Relaxed crystal structures

VTe (P63/mmc), relaxed in r2SCANh:
{"group": "P6_3/mmc", "cell": {"a": 4.186, "c": 6.167}, "sites": [["V", "2a", 0, 0, 0], ["Te", "2c", "1/3", "2/3", 0.25]]}

ZrSe (P63/mmc), relaxed in r2SCAN:
{"group": "P6_3/mmc", "cell": {"a": 3.571, "c": 7.379}, "sites": [["Se", "2a", 0, 0, 0], ["Zr", "2c", "1/3", "2/3", 0.25]]}

RuSe (P63/mmc), relaxed in r2SCAN:
{"group": "P6_3/mmc", "cell": {"a": 3.691, "c": 5.587}, "sites": [["Ru", "2a", 0, 0, 0], ["Se", "2c", "1/3", "2/3", 0.25]]}
